Relaxed structures from a DFT study of the aqueous cleavage of the Ge-Ge bond of GeH(OH)2-GeH3 (a cluster model of germanium) by HF2⁻; 3 further explicit waters

They can include metastable forms and fragments. Learned potentials proposed many of the starting structures.

The reactants' complex (2 F, 2 Ge, 13 H and 5 O atoms, charge -1, singlet), relaxed in B3LYP-D4 in a continuum of water:
22
pbc="F F F"
O -1.4 -1.001 -0.943
Ge 0.314 -1.597 -0.798
O 0.935 -1.076 0.831
Ge 1.685 -0.627 -2.565
F -0.572 2.379 0.971
F -1.538 1.709 -1.004
O -2.974 -1.224 1.346
O -0.864 0.181 2.58
O 1.927 1.48 0.653
H -1.442 -0.022 -1.036
H 0.144 -3.118 -0.682
H 1.389 -0.197 0.769
H 1.335 -1.297 -3.906
H 1.394 0.881 -2.65
H 3.174 -0.854 -2.247
H -1.092 2.036 -0.079
H -2.497 -1.24 0.485
H -2.352 -0.713 1.909
H -0.837 1.032 2.089
H -0.244 -0.381 2.062
H 2.469 1.745 1.411
H 1.047 1.904 0.802

The products' complex (2 F, 2 Ge, 13 H and 5 O atoms, charge -1, singlet), relaxed in B3LYP-D4 in a continuum of water:
22
pbc="F F F"
O -0.405 1.832 -0.894
Ge -0.501 1.671 0.911
O -0.206 0.008 1.574
Ge -2.732 -1.837 -0.699
F 1.38 1.947 0.956
F -2.353 1.299 0.785
O 3.579 0.414 0.881
O 1.22 -0.084 -2.152
O 1.663 -1.547 0.232
H -1.292 1.708 -1.268
H -0.729 2.875 1.82
H -1.534 -1.177 -1.396
H -2.966 -3.238 -1.297
H -3.993 -0.981 -0.905
H -2.447 -1.977 0.807
H -1.051 -0.467 1.631
H 4.093 0.68 0.103
H 2.804 1.023 0.893
H 1.398 -0.68 -1.391
H 0.656 0.617 -1.757
H 0.95 -1.064 0.713
H 2.463 -1.023 0.455

An intermediate (2 F, 2 Ge, 13 H and 5 O atoms, charge -1, singlet), relaxed in B3LYP-D4 in a continuum of water:
22
pbc="F F F"
O 1.349 1.371 1.729
Ge 1.546 -0.093 0.386
O 0.221 -1.011 1.281
Ge 0.886 1.329 -1.479
F 1.71 -1.692 -0.79
F 1.938 0.889 3.972
O -2.095 0.38 1.016
O -2.498 -0.478 -1.563
O -0.599 -2.528 -1.93
H 0.47 1.78 1.711
H 2.972 -0.35 0.896
H 0.069 -1.86 0.834
H 0.491 0.505 -2.717
H 2.065 2.252 -1.851
H -0.303 2.213 -1.053
H 1.658 1.103 2.96
H -1.827 1.311 0.994
H -1.251 -0.119 1.175
H -3.392 -0.849 -1.609
H -2.408 -0.143 -0.636
H 0.242 -2.206 -1.536
H -1.244 -1.8 -1.789

An intermediate (2 F, 2 Ge, 13 H and 5 O atoms, charge -1, singlet), relaxed in B3LYP-D4 in a continuum of water:
22
pbc="F F F"
O 0.177 1.474 -0.896
Ge -1.179 0.587 -1.637
O -1.13 -1.133 -1.187
Ge -0.921 2.237 2.122
F 1.945 -1.099 1.647
F -0.68 0.503 -3.336
O 2.298 -0.213 -0.537
O 1.279 -2.216 -2.039
O -0.775 -1.419 1.457
H -0.09 1.818 0.019
H -2.544 1.254 -1.569
H -1.021 -1.255 -0.197
H -2.16 3.182 2.48
H -1.619 0.91 2.707
H -0.114 2.545 3.466
H 0.362 -1.92 -1.828
H 2.036 -0.949 -1.154
H 2.12 -0.7 0.686
H 1.589 0.47 -0.666
H 1.361 -2.118 -3
H 0.196 -1.347 1.586
H -1.129 -0.61 1.876
